Orthorhombic Fr2PtI3Cl from first principles

This crystal was modelled from Fr2PtCl4 (P4/mmm; itself a constructed crystal) by replacing 75% of the Cl by I in an ordered pattern.

VASP relaxed the cell in HSE06, with PBE PAW potentials (Cl, I_GW, Pt, Fr_sv), a 450 eV cutoff, Gaussian smearing of 0.02 eV, 25% exact exchange screened at 0.2 1/Å, and energies, forces and stresses corrected to twice the k-points along each axis by r2SCAN's change. That geometry also served for the hybrid DD-RSH-CAM (VASP). A copy was also relaxed with r2SCAN (VASP).

Computing times, on virtual CPUs of a shared Intel Xeon server
Method | k-points | One run
HSE06 (VASP) | 2×2×3 | 7.1 min on 4 CPUs
r2SCAN (VASP) | 3×3×5 | 4.3 min on 1 CPU
DD-RSH-CAM (VASP) | 2×2×3 | 3.7 min on 4 CPUs
One run is the wall time to compute the 7-atom cell from scratch, at fixed geometry with those k-points, plus any analysis of its bands, orbitals and charges, which differs between methods. One run of DD-RSH-CAM (VASP) leaves out the run for its permittivity. Semilocal runs correct the energies, forces and stresses of HSE06 (VASP) for a coarse k-mesh, and a single run's time leaves them out.

Spin-orbit coupling is left out of the properties listed below, though the crystal holds I and Pt. The formation energy's elemental references include the I2 molecule. Optical values are for the mean permittivity over polarisations, from direct transitions, broadened by 0.1 eV or more, and lack excitons, local fields and phonons. They have a k-mesh of their own (6×6×10), which can leave them a few per cent off. For HSE06 they come from its own bands, often on a coarser mesh. The onset of absorption is not the band gap. In tests on known crystals, it was typically 23% too low in PBEsol and 8% too low in r2SCAN, but 9% too high with the hybrid HSE06. For DD-RSH-CAM they come from the transitions of r2SCAN, all moved by the difference between the direct gaps, which can jump by a few tenths of an eV where that gap changes its k-point or its bands. In tests on transparent crystals, the index at 589 nm was typically 11% too high in PBEsol and 6% too high in r2SCAN, and 3 or 4% off with the hybrid HSE06. DD-RSH-CAM is a range-separated dielectric-dependent hybrid on PBE, with full exact exchange at short range and a share 1/ε∞ at long range. Its range is here the published mean, and isn't fitted. By the cell's electronic permittivity in PBEsol, 1/ε∞ is 32.1%. The HSE06 k-mesh is coarse, which can put its gap about 0.05 eV off.

The crystal is orthorhombic (Amm2). Its primitive cell in extended XYZ format, in Å:
7
Lattice="8.2327 -0.3749 0 -0.3749 8.2327 0 0 0 5.2323" pbc="T T T"
I 1.886 1.817 0
I 6.041 5.971 0
I 6.427 1.43 0
Cl 1.311 6.546 0
Pt -0.349 8.207 0
Fr -0.005 4.275 2.616
Fr 3.582 7.862 2.616

At 0 K, PBEsol in the program VASP finds no imaginary vibration at the zone centre. Its HSE06 energy of mixing from Fr2PtCl4 and Fr2PtI4 in the P4/mmm structure is +6 meV/atom.

Property | HSE06 | r2SCAN | DD-RSH-CAM
Band gap (eV) | 2.75 | 1.75 | 4.30
Formation energy (eV/atom) | −1.236 | −1.293 | n/a
Volume per atom (Å³) | 50.56 | 49.17 | n/a
Onset of strong absorption (10 per μm), in eV | 4.05 | 3.26 | n/a
Reflectance at 589 nm (%) | 9.0 | 11.4 | 7.1
Refractive index at 589 nm | 1.85 | 2.02 | 1.73

In HSE06 the gap is direct; the valence edge is mainly I p and Pt d; the conduction edge is mainly Pt d and I p.